Relaxed surfaces of CaSiO3 (P-1)

Miller indices refer to the conventional cell with roughly a = 7.9 Å, b = 7.3 Å, c = 7.1 Å, alpha = 90.1°, beta = 95.2°, gamma = 103.4°. A slab's termination, or an adsorbate's site, needn't be the most stable one. Unless it was free, the lattice is the bulk crystal's, which may come from another functional.

A (-111) slab (18 Ca, 54 O and 18 Si atoms), relaxed in r2SCAN with the first 34 atoms held:
90
Lattice="9.4576 0 0 4.6596 8.9846 0 0 0 28.9013" pbc="T T F"
Si 4.042 6.704 11.93
Ca 7.63 6.888 12.038
Ca 6.487 2.096 12.186
Si 10.075 2.28 12.295
O 10.503 3.81 12.582
O 8.644 1.812 12.82
O 9.933 6.885 12.835
O 1.782 1.354 12.986
Ca 3.375 3.396 13.167
O 3.85 7.009 13.543
O 7.562 5.328 13.716
O 8.202 8.585 13.667
O 5.607 3.422 13.867
Si 9.767 8.074 13.905
O 6.129 0.325 13.974
Si 2.461 0.67 14.321
Ca 9.798 5.048 14.398
Ca 8.56 0.232 14.503
Si 6.44 4.61 14.581
O 2.772 4.955 14.927
O 3.294 1.858 15.034
Si 3.793 6.191 14.996
O 5.358 5.68 15.234
O 5.998 8.937 15.185
O 9.71 7.256 15.358
Ca 5.526 1.884 15.735
O 7.118 3.926 15.915
O 9.714 3.468 16.081
O 13.085 7.38 16.066
O 7.856 1.47 16.32
Si 8.283 3 16.607
Ca 2.414 3.184 16.715
Ca 5.93 7.377 16.863
Si 9.518 7.561 16.971
O 6.189 7.623 7.839
Ca 3.062 0.338 7.897
Ca 11.768 5.778 7.95
O 4.507 5.478 8.138
Si 5.936 6.121 8.12
O 1.357 1.62 8.22
O 7.156 5.154 8.311
O 8.931 3.427 8.843
O 4.403 1.7 8.878
O 12.731 8.807 8.969
Si 10.398 2.813 9.192
O 11.458 4.049 9.278
O 10.76 7.047 9.263
Si 7.822 4.327 9.648
Ca 5.324 8.866 9.787
Ca 4.4 3.766 9.868
Si 11.599 8.269 9.926
O 7.853 8.79 10.193
Si 4.349 0.935 10.321
O 6.627 3.535 10.347
O 5.878 0.338 10.617
O 8.522 5.401 10.585
O 10.218 2.043 10.667
Ca 10.696 5.592 11.131
O 5.46 7.155 11.335
O 12.319 7.635 11.281
O 4.226 2.09 11.46
O 3.642 5.167 11.624
O 5.259 0.113 17.277
O 4.675 3.19 17.442
O 10.699 6.63 17.62
O 8.1 7.11 17.566
Ca 12.321 8.673 17.771
O 8.14 3.237 18.234
O 3.023 4.943 18.285
O 5.039 8.864 18.316
O 2.274 1.745 18.554
Si 4.552 4.345 18.58
O 5.708 5.474 18.708
Ca 4.501 1.515 19.033
Si 11.419 5.996 18.975
Ca 8.236 5.399 19.114
Si 1.079 0.954 19.253
O 6.9 1.231 19.623
O 12.257 7.218 19.638
Si 7.96 2.468 19.709
O 10.287 5.458 19.932
O 4.497 3.58 20.023
O 9.427 1.854 20.058
O 1.745 0.126 20.59
O 7.544 3.66 20.681
Si 7.624 8.144 20.781
O 9.053 8.787 20.763
Ca 5.838 4.942 21.004
Ca 11.249 8.487 20.951
O 7.371 6.642 21.063

A (1-21) slab (24 Ca, 72 O and 24 Si atoms), relaxed in r2SCAN with the first 44 atoms held:
120
Lattice="11.1039 0 0 0.0603 11.3563 0 0 0 27.6187" pbc="T T F"
O 9.826 7.492 11.537
O 0.257 10.234 11.729
Ca 9.799 3.145 11.891
O 5.793 4.657 11.9
Ca 4.282 8.772 11.879
O 1.209 5.907 11.952
Si 4.851 0.407 12.214
Si 8.669 6.635 12.254
O 1.207 1.135 12.515
O 7.727 2.385 12.567
Ca 3.721 3.897 12.576
Ca 9.299 9.626 12.588
O 2.22 8.164 12.738
O 3.755 10.905 12.93
O 8.967 5.23 12.97
Si 1.884 6.667 13.247
O 7.983 7.726 13.307
O 5.988 0.574 13.422
Si 7.49 1.222 13.662
Ca 1.653 10.217 13.707
O 8.61 0.092 13.78
O 11.035 3.031 13.839
O 3.093 5.803 13.806
O 5.509 8.677 13.812
Ca 6.949 4.263 13.912
Si 1.052 1.902 13.957
O 2.553 2.55 14.196
O 0.619 6.754 14.312
Si 6.718 7.813 14.372
O 10.739 9.25 14.649
O 4.848 3.575 14.688
O 6.382 6.316 14.881
Ca 10.407 4.854 15.03
Ca 4.881 10.583 15.043
O 0.815 0.739 15.051
O 7.335 1.989 15.104
Si 3.691 2.717 15.405
Si 11.037 7.845 15.365
Ca 4.321 5.708 15.74
O 7.393 8.573 15.666
O 2.809 9.823 15.719
Ca 9.907 11.335 15.727
O 8.345 4.246 15.889
O 9.88 6.988 16.082
O 4.292 5.478 7.517
O 9.893 11.089 7.479
Ca 5.622 0.39 7.786
O 1.389 10.358 7.83
O 10.171 3.381 7.907
Si 10.921 10.082 8.029
Si 5.08 4.43 8.321
O 3.589 0.186 8.449
O 4.989 2.857 8.36
Ca 9.307 1.569 8.748
O 9.257 5.89 8.731
O 6.293 9.826 8.688
Ca 3.565 7.257 8.777
O 10.621 8.817 8.878
Si 9.737 4.413 9.046
Si 2.498 10.613 9.045
O 6.135 4.958 9.398
Ca 8.629 7.836 9.416
O 7.078 0.779 9.487
O 1.723 6.395 9.496
Ca 3.113 2.116 9.67
O 2.841 9.225 9.767
O 8.642 3.527 9.963
Si 6.865 10.574 10.006
O 1.678 0.32 10.085
O 11.033 4.459 10.214
Si 1.377 5.167 10.47
Ca 6.661 2.779 10.583
O 2.567 4.059 10.573
O 4.872 6.929 10.62
O 10.371 1.225 10.705
Ca 0.773 8.122 10.741
O 8.08 9.812 10.692
Si 6.016 5.837 10.835
O 7.473 6.518 11.08
O 5.585 10.719 11.116
Si 0.482 0.376 11.245
O 4.521 1.822 11.505
O 4.021 1.301 16.114
Si 8.059 2.748 16.374
O 3.017 3.761 16.503
O 1.129 7.962 16.539
Si 2.586 8.643 16.784
O 9.274 1.899 16.914
O 0.522 4.668 16.926
Ca 7.829 6.358 16.877
Ca 1.881 0.345 17.035
O 3.731 7.551 16.999
O 6.035 10.421 17.045
Si 7.225 9.313 17.149
O 8.673 10.021 17.405
O 6.863 2.804 17.534
Si 1.737 3.906 17.613
O 11.064 10.953 17.656
Ca 5.429 1.008 17.949
O 5.761 5.255 17.851
O 1.464 2.344 18.132
O 6.879 8.085 18.123
Ca 11.077 6.644 18.202
O 2.467 9.522 18.22
Si 6.104 3.867 18.573
Si 9.969 10.067 18.573
O 9.085 5.663 18.741
Ca 5.037 7.223 18.842
Ca 10.338 1.554 18.871
O 2.31 4.655 18.93
O 10.449 8.59 18.888
O 4.953 2.937 19.169
O 3.553 0.267 19.258
Si 3.523 10.05 19.297
Si 8.785 4.398 19.59
O 9.535 11.099 19.711
Ca 2.92 2.734 19.833
O 7.213 4.122 19.789
O 9.813 3.391 20.14
O 4.31 9.002 20.101
